Relaxed structures from a DFT study of C substituting for Si at the coincidence interface of B20 CoSi(001) with Ti-terminated TiN(111)

They can include metastable forms and reference structures, such as a clean host or a free molecule. Learned potentials proposed many of the starting structures, and made any amorphous part.

A periodic cell (CCo72N45Si71Ti60), relaxed in r2SCAN with the first 54 atoms held:
249
Lattice="8.7644 0 0 -4.3822 13.1466 0 -0.7296 0.1152 23.0593" pbc="T T T"
N 1.45 0.997 18.618
N 7.294 0.954 18.637
N 2.917 3.534 18.581
N 0.014 3.611 18.566
N 5.823 3.569 18.634
N -1.472 6.168 18.585
N 1.44 6.208 18.599
N 4.365 6.162 18.616
N 4.38 0.949 18.683
N -2.945 8.817 18.679
N -0.006 8.824 18.674
N 2.901 8.774 18.662
N -1.475 11.44 18.699
N -4.361 11.509 18.673
N 1.457 11.472 18.734
Ti 2.895 5.268 19.647
Ti -1.435 2.768 19.661
Ti -1.472 7.897 19.737
Ti 2.973 10.552 19.706
Ti 0.004 0.122 19.779
Ti 2.877 0.099 19.753
Ti 4.371 2.693 19.843
Ti 1.453 2.789 19.82
Ti 5.835 5.296 19.815
Ti -0.015 5.352 19.8
Ti 4.337 7.865 19.83
Ti -2.953 10.542 19.849
Ti 1.444 7.903 19.906
Ti -0.01 10.596 19.942
Ti 1.472 13.241 19.915
Co -0.924 4.048 21.729
Co 3.558 4.154 21.725
Si 2.731 1.835 21.796
Si -1.687 6.347 21.818
Si 2.69 6.474 21.803
Si 6.923 1.785 21.872
Co -0.784 8.612 21.863
Co 3.519 8.699 21.856
Co -0.718 12.825 21.891
Co 3.406 12.785 21.879
Si -1.666 10.73 22
Si 2.469 10.727 22.034
Si 1.313 4.169 22.196
Si -3.056 12.839 22.184
Si 5.69 4.057 22.405
Si -3.041 8.518 22.393
Co 0.435 1.923 22.494
Co 0.453 6.366 22.608
Co 4.849 6.366 22.59
Si 1.326 8.508 22.609
Co 4.795 1.92 22.721
Co -3.926 10.729 22.677
Si 1.307 12.811 22.71
Co 0.402 10.696 22.89
Co 3.342 5.261 0.81
Co 3.319 0.84 0.86
Co 7.772 0.878 0.948
Si -0.119 3.106 0.887
Si 4.2 3.128 0.898
Co -1.022 5.254 0.851
Si 4.259 7.518 0.941
Si -0.147 7.498 0.957
Co -1.052 9.613 0.98
Co 3.362 9.65 1.019
Si 4.265 11.872 1.028
Si -0.185 11.888 1.06
Si 1.222 0.92 1.704
Si 1.226 5.29 1.68
Si 5.6 5.298 1.676
Si 5.587 0.93 1.786
Co 2.093 3.049 1.778
Co 6.494 3.059 1.794
Co -2.287 7.438 1.821
Co 2.107 7.435 1.823
Si -3.165 9.687 1.779
Si 1.219 9.672 1.871
Co -2.295 11.825 1.887
Co 2.105 11.832 1.915
Co 4.287 3.989 3.045
Si 3.401 1.75 3.131
Co -0.089 3.986 3.052
Si -0.965 6.114 3.117
Si 3.424 6.119 3.11
Co -0.101 8.347 3.129
Co 4.295 8.36 3.12
Co 4.298 12.767 3.145
Si 7.804 1.758 3.151
Si -0.975 10.506 3.208
Si 3.429 10.517 3.219
Co -0.101 12.765 3.152
Si 2.046 3.938 3.918
Si 6.433 3.941 3.928
Co 1.177 1.797 4.014
Co 5.553 1.798 4.016
Co 1.173 6.175 3.987
Co 5.557 6.172 3.984
Si -2.327 8.315 3.979
Si 2.059 8.311 3.987
Si -2.344 12.705 4.005
Si 2.047 12.707 4.021
Co -3.202 10.56 4.067
Co 1.172 10.561 4.074
Co 3.366 0.875 5.302
Co 7.76 0.884 5.309
Si -0.142 3.122 5.327
Si 4.24 3.119 5.306
Co -1.008 5.259 5.268
Co 3.37 5.256 5.251
Si 4.26 7.5 5.348
Co -1.01 9.64 5.343
Co 3.378 9.64 5.34
Si -0.128 7.497 5.363
Si -0.14 11.879 5.404
Si 4.249 11.886 5.404
Si 1.23 5.313 6.122
Si 5.628 5.309 6.121
Si 1.217 0.927 6.184
Si 5.625 0.925 6.173
Co 2.099 3.059 6.176
Co 6.498 3.067 6.193
Co -2.266 7.457 6.216
Co 2.114 7.458 6.208
Si -3.137 9.699 6.214
Si 1.245 9.699 6.213
Co -2.277 11.831 6.28
Co 2.117 11.833 6.271
Co 4.304 3.988 7.424
Si 3.407 1.723 7.51
Co -0.082 4.005 7.455
Si 3.455 6.139 7.503
Co -0.06 8.38 7.516
Co 4.338 8.373 7.505
Co -4.463 12.774 7.54
Co -0.055 12.76 7.529
Si 7.819 1.773 7.613
Si -0.959 6.137 7.584
Si -0.945 10.524 7.638
Si 3.446 10.521 7.646
Si 2.041 3.948 8.267
Si 6.46 4.002 8.333
Co 1.196 6.199 8.338
Co 5.584 6.165 8.32
Co 1.149 1.831 8.447
Co 5.617 1.807 8.368
Si -2.284 8.29 8.391
Si 2.097 8.318 8.366
Si -2.354 12.697 8.421
Si 2.101 12.723 8.427
Co -3.205 10.556 8.505
Co 1.209 10.569 8.462
Si 4.21 3.061 9.577
Co 3.405 5.176 9.595
Co 3.373 0.881 9.66
Co -0.967 5.227 9.744
Co 3.445 9.521 9.773
Co -0.932 9.597 9.765
Co 7.769 0.891 9.866
Si 4.359 7.301 9.885
Si -0.057 7.441 9.951
Si -0.108 11.893 9.967
Si -0.154 3.121 10.196
Si 4.273 11.739 10.176
Si 1.265 5.219 10.353
Si 5.532 1.038 10.503
Co 2.166 3.113 10.466
Co 6.25 3.298 10.548
Co -2.226 7.254 10.523
Co 2.188 7.325 10.51
Si 1.294 9.592 10.544
Si 1.29 0.953 10.569
Si -3.093 9.436 10.552
Co -2.25 11.779 10.637
Co 2.047 11.902 10.64
C 4.542 4.294 10.986
Ti 5.805 5.332 12.329
Ti 2.979 5.255 12.353
Ti 2.892 0.078 12.539
Ti 4.355 2.691 12.457
Ti -0.06 5.342 12.483
Ti 4.371 8.017 12.468
Ti -1.511 8.05 12.528
Ti -0.012 10.621 12.532
Ti -4.414 13.138 12.521
Ti 7.267 2.643 12.554
Ti 1.396 2.668 12.621
Ti 1.453 8.016 12.619
Ti 2.903 10.577 12.575
Ti -2.952 10.658 12.705
Ti 1.471 13.154 12.708
N -1.504 4.437 13.617
N 1.436 4.481 13.645
N -0.032 7.085 13.649
N -0.037 1.777 13.729
N 2.897 1.82 13.692
N 5.826 1.818 13.736
N 4.378 4.453 13.693
N 2.913 7.086 13.668
N 5.821 7.123 13.662
N -1.48 9.761 13.737
N -0.028 12.349 13.731
N 4.356 9.718 13.758
N 1.446 9.753 13.777
N 2.918 12.311 13.795
N -2.936 12.39 13.774
Ti -1.49 6.204 14.844
Ti 1.454 6.189 14.848
Ti 4.362 6.205 14.832
Ti 1.439 0.952 14.939
Ti 4.354 0.969 14.943
Ti -0.032 3.595 14.91
Ti 2.894 3.582 14.863
Ti 5.829 3.575 14.863
Ti -0.029 8.84 14.931
Ti 2.913 8.839 14.944
Ti -2.941 8.854 14.944
Ti 7.303 0.944 14.957
Ti 1.427 11.449 14.967
Ti -1.449 11.475 14.962
Ti 4.354 11.48 14.991
N 4.368 2.708 16.145
N 7.279 2.71 16.149
N -0.022 5.347 16.122
N 2.914 5.34 16.115
N 5.822 5.337 16.121
N 1.452 2.715 16.151
N -1.48 7.952 16.167
N 1.439 7.961 16.176
N 4.367 7.95 16.164
N -2.93 10.585 16.22
N -0.017 10.58 16.225
N 2.904 10.575 16.216
N -4.396 13.219 16.205
N -1.464 13.215 16.199
N 1.434 13.213 16.213
Ti 1.435 4.449 17.35
Ti 0.006 1.831 17.397
Ti 2.911 1.834 17.419
Ti 5.823 1.817 17.421
Ti 4.388 4.443 17.386
Ti -1.486 4.471 17.392
Ti -0.007 7.079 17.406
Ti 2.902 7.088 17.411
Ti 5.818 7.074 17.41
Ti -2.936 12.325 17.431
Ti -1.468 9.722 17.482
Ti 1.433 9.716 17.483
Ti 4.373 9.702 17.467
Ti 0.004 12.33 17.509
Ti 2.903 12.356 17.473

A periodic cell (CCo72N45Si71Ti60), relaxed in r2SCAN with the first 54 atoms held:
249
Lattice="8.7644 0 0 -4.3822 13.1466 0 -0.7296 0.1152 23.0593" pbc="T T T"
N 1.45 0.997 18.618
N 7.294 0.954 18.637
N 2.917 3.534 18.581
N 0.014 3.611 18.566
N 5.823 3.569 18.634
N -1.472 6.168 18.585
N 1.44 6.208 18.599
N 4.365 6.162 18.616
N 4.38 0.949 18.683
N -2.945 8.817 18.679
N -0.006 8.824 18.674
N 2.901 8.774 18.662
N -1.475 11.44 18.699
N -4.361 11.509 18.673
N 1.457 11.472 18.734
Ti 2.895 5.268 19.647
Ti -1.435 2.768 19.661
Ti -1.472 7.897 19.737
Ti 2.973 10.552 19.706
Ti 0.004 0.122 19.779
Ti 2.877 0.099 19.753
Ti 4.371 2.693 19.843
Ti 1.453 2.789 19.82
Ti 5.835 5.296 19.815
Ti -0.015 5.352 19.8
Ti 4.337 7.865 19.83
Ti -2.953 10.542 19.849
Ti 1.444 7.903 19.906
Ti -0.01 10.596 19.942
Ti 1.472 13.241 19.915
Co -0.924 4.048 21.729
Co 3.558 4.154 21.725
Si 2.731 1.835 21.796
Si -1.687 6.347 21.818
Si 2.69 6.474 21.803
Si 6.923 1.785 21.872
Co -0.784 8.612 21.863
Co 3.519 8.699 21.856
Co -0.718 12.825 21.891
Co 3.406 12.785 21.879
Si -1.666 10.73 22
Si 2.469 10.727 22.034
Si 1.313 4.169 22.196
Si -3.056 12.839 22.184
Si 5.69 4.057 22.405
Si -3.041 8.518 22.393
Co 0.435 1.923 22.494
Co 0.453 6.366 22.608
Co 4.849 6.366 22.59
Si 1.326 8.508 22.609
Co 4.795 1.92 22.721
Co -3.926 10.729 22.677
Si 1.307 12.811 22.71
Co 0.402 10.696 22.89
Co -1.028 5.253 0.848
Co 3.335 5.26 0.806
Co 3.311 0.84 0.858
Co 7.763 0.879 0.947
Si -0.127 3.104 0.883
Si 4.191 3.126 0.894
Si 4.251 7.518 0.935
Si -0.155 7.498 0.95
Co -1.06 9.615 0.976
Co 3.353 9.652 1.016
Si 4.257 11.872 1.026
Si -0.192 11.889 1.056
Si 1.212 0.92 1.702
Si 1.216 5.288 1.675
Si 5.591 5.295 1.67
Si 5.576 0.929 1.784
Co 2.083 3.047 1.77
Co 6.485 3.057 1.787
Co -2.296 7.439 1.811
Co 2.097 7.436 1.815
Si -3.175 9.689 1.774
Si 1.208 9.673 1.866
Co -2.305 11.83 1.88
Co 2.094 11.835 1.91
Co -0.103 3.981 3.046
Co 4.271 3.986 3.038
Si 3.383 1.749 3.132
Si -0.979 6.111 3.104
Si 3.407 6.117 3.097
Co -0.118 8.348 3.116
Co 4.276 8.362 3.108
Co -0.12 12.767 3.149
Co 4.281 12.769 3.142
Si 7.788 1.755 3.151
Si -0.992 10.509 3.198
Si 3.412 10.521 3.212
Si 2.028 3.932 3.909
Si 6.416 3.933 3.915
Co 1.162 1.795 4.014
Co 5.534 1.792 4.01
Co 1.157 6.172 3.975
Co 5.539 6.17 3.967
Si -2.346 8.318 3.96
Si 2.04 8.312 3.972
Si -2.361 12.71 4.002
Si 2.028 12.709 4.018
Co -3.222 10.566 4.055
Co 1.151 10.565 4.065
Co -1.018 5.248 5.25
Co 3.34 5.255 5.233
Co 3.334 0.886 5.313
Co 7.738 0.883 5.313
Si -0.16 3.11 5.325
Si 4.212 3.111 5.3
Si -0.15 7.499 5.335
Si 4.234 7.503 5.325
Co -1.035 9.642 5.327
Co 3.347 9.647 5.326
Si -0.169 11.884 5.391
Si 4.224 11.89 5.398
Si 1.207 5.302 6.113
Si 5.609 5.295 6.077
Si 1.201 0.931 6.202
Si 5.59 0.924 6.177
Co 6.472 3.047 6.169
Co 2.076 3.052 6.177
Co -2.285 7.463 6.177
Co 2.079 7.463 6.188
Si -3.165 9.702 6.191
Si 1.211 9.702 6.2
Co -2.306 11.832 6.264
Co 2.084 11.836 6.265
Co 4.3 4.001 7.384
Co -0.092 3.979 7.457
Si -0.96 6.119 7.511
Si 3.401 6.137 7.452
Co -0.097 8.368 7.492
Co 4.283 8.392 7.474
Co -0.088 12.755 7.506
Co 4.268 12.775 7.546
Si 3.42 1.797 7.596
Si 7.782 1.753 7.629
Si -0.979 10.517 7.624
Si 3.402 10.536 7.624
Co 5.556 6.206 8.219
Si 2.067 3.933 8.27
Si 6.42 3.9 8.292
Co 1.164 6.186 8.344
Si -2.315 8.32 8.344
Si 2.041 8.322 8.349
Co 5.564 1.785 8.373
Si -2.39 12.678 8.393
Si 2.053 12.731 8.431
Co 1.131 1.87 8.499
Co -3.241 10.554 8.482
Co 1.163 10.564 8.451
Co 3.314 0.78 9.607
Co 3.338 5.251 9.556
Co -0.976 5.172 9.662
Si 4.253 7.449 9.723
Co 3.374 9.576 9.745
Co -0.991 9.56 9.767
Co 7.699 0.899 9.915
Si -0.105 7.409 9.971
Si -0.158 11.855 9.964
Si 4.223 11.782 10.136
Si -0.173 3.082 10.205
Si 5.526 5.293 10.163
Co 2.516 3.091 10.446
Si 1.257 5.181 10.384
Si 5.37 1.018 10.479
Co 6.117 3.182 10.525
Co -2.314 7.258 10.485
Co 2.144 7.331 10.497
Si -3.159 9.467 10.55
Si 1.24 9.587 10.541
Si 1.301 0.952 10.559
Co -2.303 11.753 10.633
Co 1.995 11.885 10.634
C 4.249 4.109 10.925
Ti 2.946 5.276 12.39
Ti 2.92 0.101 12.501
Ti 1.424 2.708 12.539
Ti 4.383 2.699 12.508
Ti 7.288 2.657 12.542
Ti -0.042 5.354 12.511
Ti -1.516 8.046 12.536
Ti 4.367 8.004 12.451
Ti -0.008 10.626 12.544
Ti -4.391 13.155 12.518
Ti 5.805 5.293 12.586
Ti 1.448 8.018 12.621
Ti 2.908 10.576 12.56
Ti -2.945 10.659 12.708
Ti 1.497 13.167 12.687
N -0.007 1.797 13.71
N 2.902 1.821 13.685
N 5.846 1.813 13.74
N -1.473 4.422 13.655
N 4.365 4.441 13.737
N 1.442 4.481 13.658
N -0.031 7.099 13.669
N 2.912 7.095 13.679
N 5.82 7.118 13.68
N -1.477 9.756 13.733
N -0.013 12.359 13.716
N 4.358 9.713 13.753
N 1.452 9.757 13.772
N 2.934 12.312 13.781
N -2.922 12.396 13.762
Ti 1.457 0.951 14.923
Ti 4.365 0.956 14.944
Ti -0.026 3.596 14.902
Ti 2.904 3.586 14.873
Ti 5.848 3.554 14.905
Ti -1.476 6.209 14.883
Ti 1.456 6.2 14.857
Ti 4.357 6.212 14.871
Ti -2.937 8.84 14.939
Ti -0.025 8.847 14.935
Ti 2.916 8.841 14.939
Ti 7.31 0.938 14.953
Ti -1.445 11.481 14.955
Ti 1.439 11.453 14.96
Ti 4.361 11.484 14.988
N -0.013 5.345 16.136
N 2.911 5.337 16.13
N 5.826 5.337 16.141
N 1.458 2.712 16.151
N 4.37 2.701 16.155
N 7.293 2.702 16.158
N -1.477 7.957 16.175
N 1.442 7.966 16.18
N 4.368 7.955 16.171
N -2.925 10.586 16.215
N -0.012 10.585 16.221
N 2.909 10.577 16.212
N -4.386 13.22 16.197
N -1.459 13.215 16.195
N 1.445 13.212 16.21
Ti 0.007 1.827 17.395
Ti 2.915 1.83 17.421
Ti 5.825 1.814 17.424
Ti 1.437 4.448 17.356
Ti 4.39 4.442 17.398
Ti -1.482 4.471 17.402
Ti -0.005 7.083 17.412
Ti 2.902 7.09 17.416
Ti 5.818 7.077 17.422
Ti -2.933 12.326 17.427
Ti -1.467 9.723 17.481
Ti 1.435 9.718 17.483
Ti 4.375 9.705 17.465
Ti 0.006 12.329 17.504
Ti 2.907 12.356 17.47

A periodic cell (CCo72N45Si71Ti60), relaxed in r2SCAN with the first 54 atoms held:
249
Lattice="8.7644 0 0 -4.3822 13.1466 0 -0.7296 0.1152 23.0593" pbc="T T T"
N 1.45 0.997 18.618
N 7.294 0.954 18.637
N 2.917 3.534 18.581
N 0.014 3.611 18.566
N 5.823 3.569 18.634
N -1.472 6.168 18.585
N 1.44 6.208 18.599
N 4.365 6.162 18.616
N 4.38 0.949 18.683
N -2.945 8.817 18.679
N -0.006 8.824 18.674
N 2.901 8.774 18.662
N -1.475 11.44 18.699
N -4.361 11.509 18.673
N 1.457 11.472 18.734
Ti 2.895 5.268 19.647
Ti -1.435 2.768 19.661
Ti -1.472 7.897 19.737
Ti 2.973 10.552 19.706
Ti 0.004 0.122 19.779
Ti 2.877 0.099 19.753
Ti 4.371 2.693 19.843
Ti 1.453 2.789 19.82
Ti 5.835 5.296 19.815
Ti -0.015 5.352 19.8
Ti 4.337 7.865 19.83
Ti -2.953 10.542 19.849
Ti 1.444 7.903 19.906
Ti -0.01 10.596 19.942
Ti 1.472 13.241 19.915
Co -0.924 4.048 21.729
Co 3.558 4.154 21.725
Si 2.731 1.835 21.796
Si -1.687 6.347 21.818
Si 2.69 6.474 21.803
Si 6.923 1.785 21.872
Co -0.784 8.612 21.863
Co 3.519 8.699 21.856
Co -0.718 12.825 21.891
Co 3.406 12.785 21.879
Si -1.666 10.73 22
Si 2.469 10.727 22.034
Si 1.313 4.169 22.196
Si -3.056 12.839 22.184
Si 5.69 4.057 22.405
Si -3.041 8.518 22.393
Co 0.435 1.923 22.494
Co 0.453 6.366 22.608
Co 4.849 6.366 22.59
Si 1.326 8.508 22.609
Co 4.795 1.92 22.721
Co -3.926 10.729 22.677
Si 1.307 12.811 22.71
Co 0.402 10.696 22.89
Co 3.315 5.26 0.811
Co 3.292 0.839 0.859
Si -0.149 3.103 0.885
Si 4.171 3.123 0.894
Co -1.051 5.255 0.853
Si 4.231 7.514 0.94
Co 7.742 0.88 0.951
Si -0.176 7.495 0.954
Co -1.079 9.615 0.98
Co 3.332 9.65 1.022
Si 4.235 11.868 1.029
Si -0.212 11.884 1.057
Si 1.187 0.916 1.705
Si 1.189 5.287 1.681
Si 5.564 5.295 1.677
Si 5.549 0.926 1.787
Co 2.056 3.048 1.771
Co 6.456 3.059 1.791
Co -2.324 7.439 1.818
Co 2.069 7.435 1.821
Si -3.2 9.684 1.781
Si 1.18 9.669 1.872
Co -2.331 11.826 1.882
Co 2.067 11.831 1.914
Co 4.228 3.988 3.041
Si 3.343 1.745 3.131
Co -0.148 3.985 3.05
Si -1.022 6.111 3.119
Si 3.365 6.115 3.11
Co -0.161 8.348 3.127
Co 4.234 8.36 3.119
Co 4.24 12.767 3.145
Si 7.746 1.753 3.155
Si -1.032 10.504 3.209
Si 3.371 10.516 3.223
Co -0.16 12.764 3.15
Si 1.978 3.933 3.913
Si 6.369 3.937 3.922
Co 1.114 1.794 4.016
Co 5.489 1.793 4.015
Co 1.11 6.174 3.991
Co 5.492 6.171 3.986
Si -2.393 8.313 3.977
Si 1.991 8.309 3.984
Si -2.408 12.703 4.003
Si 1.981 12.703 4.021
Co -3.266 10.561 4.069
Co 1.106 10.559 4.079
Co 3.283 0.874 5.308
Co 7.679 0.88 5.317
Si -0.224 3.115 5.324
Si 4.154 3.111 5.296
Co -1.086 5.257 5.272
Co 3.276 5.254 5.254
Si 4.171 7.502 5.338
Co -1.093 9.64 5.347
Co 3.288 9.643 5.342
Si -0.219 7.494 5.358
Si -0.222 11.877 5.404
Si 4.168 11.884 5.406
Si 1.125 5.309 6.139
Si 5.54 5.299 6.107
Si 1.13 0.924 6.189
Si 5.531 0.917 6.176
Co 2.004 3.057 6.169
Co 6.411 3.052 6.178
Co -2.357 7.454 6.211
Co 1.997 7.451 6.209
Si -3.228 9.7 6.212
Si 1.146 9.692 6.22
Co -2.365 11.835 6.28
Co 2.025 11.833 6.271
Co 4.2 3.981 7.401
Si 3.321 6.141 7.442
Si 3.308 1.744 7.528
Co -0.198 3.999 7.472
Co -0.173 8.356 7.529
Co 4.204 8.383 7.492
Co -0.166 12.761 7.53
Si 7.704 1.753 7.624
Si -1.053 6.129 7.584
Si -1.052 10.516 7.639
Si 3.329 10.525 7.642
Co 4.2 12.774 7.555
Si 1.92 3.937 8.248
Si 6.337 3.943 8.29
Co 5.439 6.184 8.289
Co 5.478 1.796 8.378
Si -2.402 8.305 8.376
Si 1.951 8.277 8.381
Si -2.453 12.71 8.421
Si 1.991 12.72 8.435
Co 1.044 1.862 8.469
Co 1.049 6.11 8.511
Co -3.312 10.565 8.5
Co 1.087 10.557 8.461
Co 3.24 5.257 9.494
Co 3.237 0.906 9.672
Si 4.096 3.122 9.681
Co -1.228 5.205 9.698
Si 4.168 7.458 9.749
Co -1.072 9.574 9.784
Co 3.269 9.552 9.768
Co 7.659 0.892 9.897
Si -0.233 7.404 9.961
Si -0.232 11.882 9.953
Si -0.241 3.185 10.08
Si 4.161 11.795 10.14
Si 5.293 5.219 10.334
Si 5.365 0.984 10.502
Co 6.204 3.132 10.511
Co 2.037 3.374 10.523
C 1.72 5.35 10.522
Co 2.037 7.21 10.514
Co -2.427 7.268 10.511
Si 1.148 9.584 10.55
Si 1.191 1.017 10.58
Si -3.248 9.493 10.557
Co -2.358 11.8 10.632
Co 1.924 11.874 10.626
Ti 0.15 5.311 12.186
Ti 2.959 5.319 12.387
Ti 2.923 0.076 12.505
Ti 4.424 2.674 12.465
Ti -1.471 8.046 12.524
Ti 4.385 8.029 12.471
Ti -4.379 13.145 12.546
Ti 1.448 2.648 12.631
Ti 7.336 2.672 12.557
Ti 5.941 5.359 12.623
Ti 1.466 8.028 12.624
Ti -0.002 10.632 12.56
Ti 2.919 10.575 12.556
Ti -2.928 10.657 12.714
Ti 1.508 13.162 12.696
N -1.378 4.43 13.62
N 1.489 4.472 13.62
N 4.415 4.451 13.62
N 0.002 7.079 13.632
N 0.001 1.786 13.739
N 2.95 1.82 13.679
N 5.86 1.827 13.718
N 2.938 7.091 13.672
N 5.852 7.139 13.682
N -1.463 9.752 13.735
N -0.001 12.362 13.73
N 4.373 9.718 13.765
N 1.465 9.762 13.774
N 2.943 12.313 13.79
N -2.912 12.387 13.778
Ti 1.462 6.187 14.819
Ti 1.473 0.949 14.939
Ti 4.377 0.962 14.941
Ti -0.006 3.605 14.899
Ti 2.964 3.592 14.858
Ti 5.843 3.565 14.878
Ti -1.432 6.196 14.854
Ti 4.382 6.199 14.861
Ti -2.915 8.83 14.938
Ti 2.927 8.834 14.944
Ti -0.01 8.865 14.94
Ti 7.326 0.952 14.958
Ti -1.434 11.478 14.964
Ti 1.454 11.454 14.964
Ti 4.369 11.478 14.993
N 1.477 2.716 16.147
N 4.388 2.707 16.147
N 7.305 2.711 16.149
N 0.007 5.345 16.125
N 2.924 5.337 16.112
N 5.847 5.339 16.129
N -1.462 7.953 16.168
N 1.452 7.961 16.175
N 4.379 7.953 16.169
N -2.916 10.584 16.22
N -0.004 10.583 16.226
N 2.916 10.574 16.215
N -4.379 13.22 16.203
N -1.446 13.214 16.201
N 1.453 13.214 16.213
Ti 1.447 4.445 17.344
Ti 0.013 1.829 17.402
Ti 2.922 1.832 17.416
Ti 5.83 1.819 17.416
Ti 4.398 4.443 17.393
Ti -1.473 4.47 17.389
Ti 0.002 7.08 17.401
Ti 2.909 7.086 17.411
Ti 5.825 7.075 17.416
Ti -2.929 12.328 17.431
Ti -1.462 9.722 17.485
Ti 1.44 9.717 17.484
Ti 4.379 9.706 17.467
Ti 0.009 12.329 17.505
Ti 2.91 12.357 17.474
